Relaxed structures: amorphous Sc2Zr2O7 on 4H-SiC

The learned potential PET-MAD made the insulator by melting and quenching. DFT then relaxed each cell, the stacks only partly.

A periodic stack with two interfaces, and hydrogen caps where the channel is cut (C120H24O75Sc18Si120Zr18), relaxed in r2SCAN:
375
Lattice="9.2284 5.328 0 -9.2284 5.328 0 0 0 43.953" pbc="T T T"
Si 1.536 2.617 0.037
Si -4.624 2.67 0.042
Si -6.138 5.34 0.012
Si 3.15 5.324 0.025
Si 6.149 5.298 0.034
Si -4.614 7.969 0.055
C -0.006 1.718 0.588
C -4.605 4.44 0.631
C -1.524 4.417 0.564
C 1.576 4.419 0.599
C -3.062 7.081 0.603
C 0.007 7.064 0.574
C 3.087 7.092 0.646
C 6.148 7.09 0.608
C 1.559 9.73 0.576
C -1.53 9.75 0.616
C 4.634 4.41 0.672
C -6.153 7.094 0.662
Si -3.075 1.774 2.511
Si -0.004 1.759 2.495
Si 3.075 1.775 2.533
Si -4.612 4.441 2.514
Si -1.536 4.438 2.485
Si 1.546 4.438 2.504
Si 4.617 4.433 2.537
Si -3.071 7.098 2.505
Si 0 7.094 2.492
Si 3.075 7.105 2.524
Si -1.535 9.767 2.505
Si 1.541 9.76 2.491
C -1.538 0.888 3.142
C 1.538 0.888 3.142
C -6.152 3.552 3.142
C -3.076 3.552 3.142
C 0 3.552 3.142
C 3.076 3.552 3.142
C 6.152 3.552 3.142
C -4.614 6.216 3.142
C -1.538 6.216 3.142
C 1.538 6.216 3.142
C 4.614 6.216 3.142
C 0 8.88 3.142
Si -1.538 0.888 5.036
Si 1.538 0.888 5.036
Si -6.152 3.552 5.036
Si -3.076 3.552 5.036
Si 0 3.552 5.036
Si 3.076 3.552 5.036
Si 6.152 3.552 5.036
Si -4.614 6.216 5.036
Si -1.538 6.216 5.036
Si 1.538 6.216 5.036
Si 4.614 6.216 5.036
Si 0 8.88 5.036
C -3.076 1.776 5.666
C 0 1.776 5.666
C 3.076 1.776 5.666
C -7.69 4.44 5.666
C -4.614 4.44 5.666
C -1.538 4.44 5.666
C 1.538 4.44 5.666
C 4.614 4.44 5.666
C 7.69 4.44 5.666
C -3.076 7.104 5.666
C 0 7.104 5.666
C 3.076 7.104 5.666
Si -3.076 1.776 7.554
Si 0 1.776 7.554
Si 3.076 1.776 7.554
Si -7.69 4.44 7.554
Si -4.614 4.44 7.554
Si -1.538 4.44 7.554
Si 1.538 4.44 7.554
Si 4.614 4.44 7.554
Si 7.69 4.44 7.554
Si -3.076 7.104 7.554
Si 0 7.104 7.554
Si 3.076 7.104 7.554
C 0 0 8.178
C -4.614 2.664 8.178
C -1.538 2.664 8.178
C 1.538 2.664 8.178
C 4.614 2.664 8.178
C -6.152 5.328 8.178
C -3.076 5.328 8.178
C 0 5.328 8.178
C 3.076 5.328 8.178
C 6.152 5.328 8.178
C -1.538 7.992 8.178
C 1.538 7.992 8.178
Si 0 0 10.071
Si -4.614 2.664 10.071
Si -1.538 2.664 10.071
Si 1.538 2.664 10.071
Si 4.614 2.664 10.071
Si -6.152 5.328 10.071
Si -3.076 5.328 10.071
Si 0 5.328 10.071
Si 3.076 5.328 10.071
Si 6.152 5.328 10.071
Si -1.538 7.992 10.071
Si 1.538 7.992 10.071
C -3.076 1.776 10.702
C 0 1.776 10.702
C 3.076 1.776 10.702
C -7.69 4.44 10.702
C -4.614 4.44 10.702
C -1.538 4.44 10.702
C 1.538 4.44 10.702
C 4.614 4.44 10.702
C 7.69 4.44 10.702
C -3.076 7.104 10.702
C 0 7.104 10.702
C 3.076 7.104 10.702
H -3.076 1.776 11.772
H 0 1.776 11.772
H 3.076 1.776 11.772
H -7.69 4.44 11.772
H -4.614 4.44 11.772
H -1.538 4.44 11.772
H 1.538 4.44 11.772
H 4.614 4.44 11.772
H 7.69 4.44 11.772
H -3.076 7.104 11.772
H 0 7.104 11.772
H 3.076 7.104 11.772
H -3.076 1.776 15.632
H 0 1.776 15.632
H 3.076 1.776 15.632
H -7.69 4.44 15.632
H -4.614 4.44 15.632
H -1.538 4.44 15.632
H 1.538 4.44 15.632
H 4.614 4.44 15.632
H 7.69 4.44 15.632
H -3.076 7.104 15.632
H 0 7.104 15.632
H 3.076 7.104 15.632
C -3.076 1.776 16.702
C 0 1.776 16.702
C 3.076 1.776 16.702
C -7.69 4.44 16.702
C -4.614 4.44 16.702
C -1.538 4.44 16.702
C 1.538 4.44 16.702
C 4.614 4.44 16.702
C 7.69 4.44 16.702
C -3.076 7.104 16.702
C 0 7.104 16.702
C 3.076 7.104 16.702
Si 0 0 17.333
Si -4.614 2.664 17.333
Si -1.538 2.664 17.333
Si 1.538 2.664 17.333
Si 4.614 2.664 17.333
Si -6.152 5.328 17.333
Si -3.076 5.328 17.333
Si 0 5.328 17.333
Si 3.076 5.328 17.333
Si 6.152 5.328 17.333
Si -1.538 7.992 17.333
Si 1.538 7.992 17.333
C 0 0 19.227
C -4.614 2.664 19.227
C -1.538 2.664 19.227
C 1.538 2.664 19.227
C 4.614 2.664 19.227
C -6.152 5.328 19.227
C -3.076 5.328 19.227
C 0 5.328 19.227
C 3.076 5.328 19.227
C 6.152 5.328 19.227
C -1.538 7.992 19.227
C 1.538 7.992 19.227
Si -3.076 1.776 19.85
Si 0 1.776 19.85
Si 3.076 1.776 19.85
Si -7.69 4.44 19.85
Si -4.614 4.44 19.85
Si -1.538 4.44 19.85
Si 1.538 4.44 19.85
Si 4.614 4.44 19.85
Si 7.69 4.44 19.85
Si -3.076 7.104 19.85
Si 0 7.104 19.85
Si 3.076 7.104 19.85
C -3.076 1.776 21.738
C 0 1.776 21.738
C 3.076 1.776 21.738
C -7.69 4.44 21.738
C -4.614 4.44 21.738
C -1.538 4.44 21.738
C 1.538 4.44 21.738
C 4.614 4.44 21.738
C 7.69 4.44 21.738
C -3.076 7.104 21.738
C 0 7.104 21.738
C 3.076 7.104 21.738
Si -1.538 0.888 22.368
Si 1.538 0.888 22.368
Si -6.152 3.552 22.368
Si -3.076 3.552 22.368
Si 0 3.552 22.368
Si 3.076 3.552 22.368
Si 6.152 3.552 22.368
Si -4.614 6.216 22.368
Si -1.538 6.216 22.368
Si 1.538 6.216 22.368
Si 4.614 6.216 22.368
Si 0 8.88 22.368
C -1.538 0.888 24.262
C 1.538 0.888 24.262
C -6.152 3.552 24.262
C -3.076 3.552 24.262
C 0 3.552 24.262
C 3.076 3.552 24.262
C 6.152 3.552 24.262
C -4.614 6.216 24.262
C -1.538 6.216 24.262
C 1.538 6.216 24.262
C 4.614 6.216 24.262
C 0 8.88 24.262
Si 0 1.768 24.887
Si 3.073 1.782 24.893
Si -4.617 4.442 24.897
Si -1.533 4.444 24.883
Si 1.543 4.439 24.881
Si 4.62 4.438 24.9
Si 7.682 4.441 24.903
Si -3.089 7.116 24.915
Si 0 7.112 24.903
Si 3.078 7.114 24.897
Si 6.146 7.102 24.901
Si 1.534 9.768 24.91
C -3.093 1.79 26.813
C -0.012 1.764 26.77
C 3.043 1.805 26.789
C 7.661 4.449 26.787
C -7.704 4.455 26.823
C -4.623 4.468 26.79
C -1.523 4.46 26.767
C 1.552 4.454 26.764
C 4.614 4.457 26.788
C -3.122 7.14 26.821
C -0.006 7.137 26.814
C 3.077 7.145 26.785
Si -1.534 2.672 27.341
Si 1.494 2.683 27.377
Si 6.136 5.336 27.441
Si -6.163 5.37 27.383
Si -3.071 5.357 27.388
Si 0.03 5.356 27.36
Si 3.093 5.369 27.375
Si -1.575 8.007 27.441
Si 1.547 8.01 27.442
Si -4.617 2.707 27.451
Si 4.542 2.707 27.491
Si 9.185 5.314 27.464
O -1.482 2.66 28.986
O 0.188 5.349 29.007
O -2.98 5.352 28.989
O -6.189 5.456 29.042
O 3.179 5.461 28.986
O 1.332 2.689 29.056
O -4.586 2.792 29.11
O 4.248 2.832 29.122
O 6.112 5.35 29.134
O 1.652 7.99 29.124
O -1.593 8.061 29.074
O -0.185 10.545 29.085
Zr -0.287 3.734 30.285
Sc -6.028 3.802 30.314
Sc -3.009 1.885 30.369
Zr -1.49 9.596 30.416
Zr 2.395 1.602 30.475
Zr 4.136 4.555 30.503
Zr 1.03 6.698 30.653
Sc -2.779 5.48 30.858
O 2.009 4.985 31.187
O -2.107 3.52 31.25
O -0.704 5.671 31.272
O 5.931 3.875 31.42
O -4.627 4.795 31.439
O -7.338 5.235 31.374
O 7.671 6.083 31.449
O 4.688 6.393 31.424
O -0.232 8.302 31.591
O 0.746 2.629 31.67
O 3.46 2.793 31.673
O 2.408 7.899 31.829
O -2.976 6.652 32.574
Sc 1.188 9.464 32.94
Sc -0.768 1.688 33.046
Sc 5.034 3.036 33.083
Zr 1.503 4.163 33.142
Sc -0.899 6.88 33.074
Sc 3.687 6.861 33.163
Zr -4.448 5.138 33.424
O 0.907 6.045 33.35
O 3.609 4.81 33.502
O -0.531 3.666 33.727
O 0.69 0.613 33.883
O -4.126 3.226 34.007
O -6.355 4.449 34.105
O -0.339 8.475 34.2
O -5.228 6.828 34.255
O -1.983 1.618 34.732
O 2.026 3.169 34.885
O -2.893 5.501 34.888
O 5.507 3.452 34.986
Zr -2.015 3.658 35.103
O 3.203 6.896 35.214
Zr -7.072 6.393 35.3
Sc 3.664 4.423 35.613
Zr -5.603 3.382 35.879
Zr -3.827 7.011 36.245
Zr -0.32 8.768 36.165
O 1.491 9.689 36.263
O -5.437 5.511 36.496
Sc 6.471 6.25 36.501
O -3.579 3.079 36.578
O -0.948 3.949 36.781
O -1.985 7.636 36.883
O 7.932 4.939 37.049
O 4.036 2.88 37.066
O 4.739 5.466 37.059
O 1.442 1.53 37.212
O 0.4 7.162 37.235
O 2.121 4.747 37.57
Sc 0.674 3.275 37.901
O 3.102 8.491 37.869
O -1.916 1.835 38.09
O -2.979 5.71 38.115
Sc 2.143 6.761 38.129
Sc -6.916 5.114 38.176
Zr -2.653 3.703 38.321
Sc 3.941 4.302 38.508
Zr -1.16 6.625 38.514
Sc 8.194 5.633 38.961
O -0.866 4.457 39.369
O 0.686 9.795 39.385
O 0.159 1.882 39.65
O -5.799 5.76 39.825
O 3.497 6.111 39.753
O 0.796 6.872 39.769
O -1.559 8.156 39.768
O 4.565 3.027 39.927
O 6.326 5.296 39.887
O -3.727 3.071 39.961
O 1.906 3.779 40.174
Zr 5.091 6.565 40.909
Zr 3.093 2.077 40.968
Zr -0.11 3.274 40.992
Zr 0.167 8.645 40.971
Sc 1.855 5.716 41.075
Sc -3.083 8.841 41.058
Sc -4.623 4.531 41.196
O 0.207 5.105 42.234
O 0.048 10.288 42.229
O 1.498 2.526 42.34
O -1.498 2.591 42.271
O -4.665 2.736 42.335
O -3.18 5.287 42.251
O 6.039 5.264 42.344
O -6.048 5.503 42.331
O 3.354 5.47 42.348
O 1.539 7.758 42.253
O -1.525 8.058 42.288
O 4.58 2.652 42.358
Si -1.537 2.623 43.919
Si -3.072 5.312 43.886
Si 0.036 5.272 43.893
Si 1.561 7.937 43.922
Si -1.532 7.979 43.938
Si 0.012 10.575 43.853

A periodic stack with two interfaces, and hydrogen caps where the channel is cut (C120H24O75Sc18Si120Zr18), relaxed in r2SCAN:
375
Lattice="9.2284 5.328 0 -9.2284 5.328 0 0 0 43.6504" pbc="T T T"
Si 1.57 2.686 0.013
Si -3.079 5.347 0.022
Si -0.027 5.353 0.008
Si -1.548 7.995 0.019
Si -6.136 5.382 0.059
C -3.063 1.798 0.61
C 0.007 1.793 0.58
C 3.093 1.821 0.647
C -4.61 4.443 0.607
C 7.696 4.446 0.619
C -1.542 4.454 0.644
C 1.526 4.465 0.602
C 4.611 4.479 0.556
C -3.093 7.13 0.614
C 0.016 7.134 0.589
C 3.072 7.139 0.623
C -7.685 4.484 0.656
Si -3.075 1.78 2.507
Si 0.002 1.777 2.499
Si 3.081 1.788 2.519
Si -7.691 4.446 2.525
Si -4.613 4.436 2.509
Si -1.538 4.438 2.52
Si 1.536 4.445 2.503
Si 4.613 4.445 2.479
Si -3.084 7.111 2.505
Si 0.006 7.107 2.504
Si 3.076 7.109 2.506
Si -1.538 9.766 2.513
C -1.538 0.888 3.142
C 1.538 0.888 3.142
C -6.152 3.552 3.142
C -3.076 3.552 3.142
C 0 3.552 3.142
C 3.076 3.552 3.142
C 6.152 3.552 3.142
C -4.614 6.216 3.142
C -1.538 6.216 3.142
C 1.538 6.216 3.142
C 4.614 6.216 3.142
C 0 8.88 3.142
Si -1.538 0.888 5.036
Si 1.538 0.888 5.036
Si -6.152 3.552 5.036
Si -3.076 3.552 5.036
Si 0 3.552 5.036
Si 3.076 3.552 5.036
Si 6.152 3.552 5.036
Si -4.614 6.216 5.036
Si -1.538 6.216 5.036
Si 1.538 6.216 5.036
Si 4.614 6.216 5.036
Si 0 8.88 5.036
C -3.076 1.776 5.666
C 0 1.776 5.666
C 3.076 1.776 5.666
C -7.69 4.44 5.666
C -4.614 4.44 5.666
C -1.538 4.44 5.666
C 1.538 4.44 5.666
C 4.614 4.44 5.666
C 7.69 4.44 5.666
C -3.076 7.104 5.666
C 0 7.104 5.666
C 3.076 7.104 5.666
Si -3.076 1.776 7.554
Si 0 1.776 7.554
Si 3.076 1.776 7.554
Si -7.69 4.44 7.554
Si -4.614 4.44 7.554
Si -1.538 4.44 7.554
Si 1.538 4.44 7.554
Si 4.614 4.44 7.554
Si 7.69 4.44 7.554
Si -3.076 7.104 7.554
Si 0 7.104 7.554
Si 3.076 7.104 7.554
C 0 0 8.178
C -4.614 2.664 8.178
C -1.538 2.664 8.178
C 1.538 2.664 8.178
C 4.614 2.664 8.178
C -6.152 5.328 8.178
C -3.076 5.328 8.178
C 0 5.328 8.178
C 3.076 5.328 8.178
C 6.152 5.328 8.178
C -1.538 7.992 8.178
C 1.538 7.992 8.178
Si 0 0 10.071
Si -4.614 2.664 10.071
Si -1.538 2.664 10.071
Si 1.538 2.664 10.071
Si 4.614 2.664 10.071
Si -6.152 5.328 10.071
Si -3.076 5.328 10.071
Si 0 5.328 10.071
Si 3.076 5.328 10.071
Si 6.152 5.328 10.071
Si -1.538 7.992 10.071
Si 1.538 7.992 10.071
C -3.076 1.776 10.702
C 0 1.776 10.702
C 3.076 1.776 10.702
C -7.69 4.44 10.702
C -4.614 4.44 10.702
C -1.538 4.44 10.702
C 1.538 4.44 10.702
C 4.614 4.44 10.702
C 7.69 4.44 10.702
C -3.076 7.104 10.702
C 0 7.104 10.702
C 3.076 7.104 10.702
H -3.076 1.776 11.772
H 0 1.776 11.772
H 3.076 1.776 11.772
H -7.69 4.44 11.772
H -4.614 4.44 11.772
H -1.538 4.44 11.772
H 1.538 4.44 11.772
H 4.614 4.44 11.772
H 7.69 4.44 11.772
H -3.076 7.104 11.772
H 0 7.104 11.772
H 3.076 7.104 11.772
H -3.076 1.776 15.632
H 0 1.776 15.632
H 3.076 1.776 15.632
H -7.69 4.44 15.632
H -4.614 4.44 15.632
H -1.538 4.44 15.632
H 1.538 4.44 15.632
H 4.614 4.44 15.632
H 7.69 4.44 15.632
H -3.076 7.104 15.632
H 0 7.104 15.632
H 3.076 7.104 15.632
C -3.076 1.776 16.702
C 0 1.776 16.702
C 3.076 1.776 16.702
C -7.69 4.44 16.702
C -4.614 4.44 16.702
C -1.538 4.44 16.702
C 1.538 4.44 16.702
C 4.614 4.44 16.702
C 7.69 4.44 16.702
C -3.076 7.104 16.702
C 0 7.104 16.702
C 3.076 7.104 16.702
Si 0 0 17.333
Si -4.614 2.664 17.333
Si -1.538 2.664 17.333
Si 1.538 2.664 17.333
Si 4.614 2.664 17.333
Si -6.152 5.328 17.333
Si -3.076 5.328 17.333
Si 0 5.328 17.333
Si 3.076 5.328 17.333
Si 6.152 5.328 17.333
Si -1.538 7.992 17.333
Si 1.538 7.992 17.333
C 0 0 19.227
C -4.614 2.664 19.227
C -1.538 2.664 19.227
C 1.538 2.664 19.227
C 4.614 2.664 19.227
C -6.152 5.328 19.227
C -3.076 5.328 19.227
C 0 5.328 19.227
C 3.076 5.328 19.227
C 6.152 5.328 19.227
C -1.538 7.992 19.227
C 1.538 7.992 19.227
Si -3.076 1.776 19.85
Si 0 1.776 19.85
Si 3.076 1.776 19.85
Si -7.69 4.44 19.85
Si -4.614 4.44 19.85
Si -1.538 4.44 19.85
Si 1.538 4.44 19.85
Si 4.614 4.44 19.85
Si 7.69 4.44 19.85
Si -3.076 7.104 19.85
Si 0 7.104 19.85
Si 3.076 7.104 19.85
C -3.076 1.776 21.738
C 0 1.776 21.738
C 3.076 1.776 21.738
C -7.69 4.44 21.738
C -4.614 4.44 21.738
C -1.538 4.44 21.738
C 1.538 4.44 21.738
C 4.614 4.44 21.738
C 7.69 4.44 21.738
C -3.076 7.104 21.738
C 0 7.104 21.738
C 3.076 7.104 21.738
Si -1.538 0.888 22.368
Si 1.538 0.888 22.368
Si -6.152 3.552 22.368
Si -3.076 3.552 22.368
Si 0 3.552 22.368
Si 3.076 3.552 22.368
Si 6.152 3.552 22.368
Si -4.614 6.216 22.368
Si -1.538 6.216 22.368
Si 1.538 6.216 22.368
Si 4.614 6.216 22.368
Si 0 8.88 22.368
C -1.538 0.888 24.262
C 1.538 0.888 24.262
C -6.152 3.552 24.262
C -3.076 3.552 24.262
C 0 3.552 24.262
C 3.076 3.552 24.262
C 6.152 3.552 24.262
C -4.614 6.216 24.262
C -1.538 6.216 24.262
C 1.538 6.216 24.262
C 4.614 6.216 24.262
C 0 8.88 24.262
Si 0.004 1.773 24.888
Si -4.607 4.433 24.886
Si -1.537 4.442 24.878
Si 1.539 4.43 24.894
Si 4.612 4.43 24.942
Si -6.151 7.099 24.896
Si -3.077 7.105 24.92
Si 0.001 7.095 24.887
Si 3.076 7.092 24.896
Si 6.148 7.099 24.888
Si -1.543 9.761 24.899
Si 1.533 9.766 24.879
C 0.001 1.76 26.783
C -4.599 4.402 26.77
C -1.534 4.435 26.755
C 1.536 4.388 26.789
C -6.152 7.061 26.776
C -3.071 7.09 26.844
C 0.009 7.064 26.774
C 3.07 7.061 26.796
C 6.143 7.081 26.764
C -1.549 9.739 26.792
C 1.522 9.747 26.764
C 4.604 4.399 26.906
Si -1.55 2.665 27.34
Si 1.553 2.609 27.418
Si -6.144 5.27 27.356
Si -3.07 5.297 27.405
Si 0.012 5.281 27.396
Si -1.506 7.965 27.429
Si 1.536 7.971 27.359
Si 4.608 7.952 27.402
Si -0.017 10.642 27.377
Si 3.035 5.28 27.464
Si 6.158 5.32 27.459
Si -4.638 7.911 27.533
O -1.574 2.705 28.967
O -6.107 5.176 28.981
O 9.126 5.324 29.035
O 1.533 8.018 29.014
O 1.65 2.583 29.085
O 0.034 5.217 29.065
O -3 5.251 29.056
O 2.809 5.293 29.12
O 6.296 5.473 29.086
O -1.295 7.909 29.08
O 4.527 7.924 29.051
O -4.796 7.666 29.152
Zr -1.654 1.188 30.232
Sc -1.444 6.045 30.233
Sc 2.95 7.048 30.261
Zr -6.121 6.618 30.352
Zr 0.165 8.998 30.357
Sc -3.911 3.934 30.482
Zr 1.451 4.148 30.523
O -7.635 5.238 31.32
O -0.113 2.345 31.362
O 8.205 4.96 31.508
O 1.501 7.971 31.527
O -2.693 2.367 31.579
O 2.723 2.927 31.604
O -2.526 4.945 31.591
O -5.02 5.443 31.647
O -1.012 7.592 31.616
O 4.044 8.068 31.604
O -0.049 5.002 31.677
O 2.523 5.502 31.747
O 5.588 5.112 32.646
Zr -1.309 3.484 32.716
Sc -6.461 3.971 32.675
Sc 0.39 0.804 32.76
Zr 0.558 6.65 32.914
Sc -2.081 9.091 32.871
Sc -3.576 6.083 33.014
O -3.813 8.006 32.995
Zr 3.796 4.114 33.114
Sc 5.077 7.007 33.099
O 0.028 2.471 33.96
O -7.458 5.307 34.021
O -2.025 4.989 34.126
O 8.321 4.99 34.095
O 1.751 7.911 34.053
O -5.074 3.189 34.194
O -0.836 7.575 34.228
O -2.592 2.313 34.284
O 3.709 5.902 34.315
O 0.649 5.25 34.404
O 2.96 2.992 34.573
O -4.536 5.679 34.658
Sc 0.519 9.172 35.12
Sc 1.152 3.364 35.325
Sc -3.509 3.938 35.288
Sc 7.446 6.125 35.599
Zr -6.269 5.968 35.689
Zr -0.932 5.994 35.699
Zr 3.079 7.381 35.668
O -6.893 4.109 36.251
O 5.956 5.255 36.496
O 1.593 1.791 36.632
O 0.81 7.2 36.592
O -4.568 2.931 36.824
O -2.434 4.866 36.785
O -0.312 10.014 36.824
O -1.061 2.023 36.922
O 0.221 4.543 36.895
O -1.745 7.467 36.914
O 3.135 5.794 37.222
O -4.983 5.964 37.328
Sc -1.407 3.622 38.04
Sc -3.45 7.187 38.002
Sc 0.363 1.021 38.091
Zr -0.226 8.356 38.077
Zr 5.004 5.246 38.182
Zr 1.416 5.524 38.227
Zr -4.636 4.266 38.443
O 4.604 3.359 38.774
O -3.041 3.269 39.24
O 1.161 7.176 39.283
O -0.465 2.338 39.441
O 6.706 5.552 39.426
O -3.475 5.865 39.435
O -1.774 7.984 39.441
O 0.138 9.916 39.421
O -0.672 5.05 39.454
O 1.912 4.154 39.638
O -7.106 6.54 39.6
O 4.378 6.579 39.626
O -6.095 3.775 39.684
Sc 3.276 2.727 40.394
Zr -3.091 1.798 40.64
Zr -7.434 4.916 40.729
Zr -1.87 6.252 40.712
Zr 0.2 3.616 40.794
Sc 2.852 7.135 40.814
Sc -1.525 9.656 40.76
O 4.526 2.721 41.931
O -1.514 2.722 41.954
O 1.601 2.741 41.995
O -0.204 5.325 41.993
O 6.373 5.428 41.992
O 2.908 5.519 41.98
O 4.642 7.825 41.974
O -1.57 7.954 42.006
O 1.662 8.276 42.001
O 0.018 10.54 41.983
O -2.999 5.377 42.051
O -6.162 5.502 42.096
Si -1.535 2.695 43.634
Si 4.604 2.698 43.56
Si -9.221 5.33 43.644
Si 3.049 5.38 43.591
Si 6.175 5.353 43.638
Si 4.616 7.989 43.632
Si 1.56 8.067 43.641
